Relaxed crystal structures

Tc3Si (P4/mmm), relaxed in r2SCAN:
{"group": "P4/mmm", "cell": {"a": 2.908, "c": 6.37}, "sites": [["Tc", "1a", 0, 0, 0], ["Tc", "2h", 0.5, 0.5, 0.269], ["Si", "1b", 0, 0, 0.5]]}
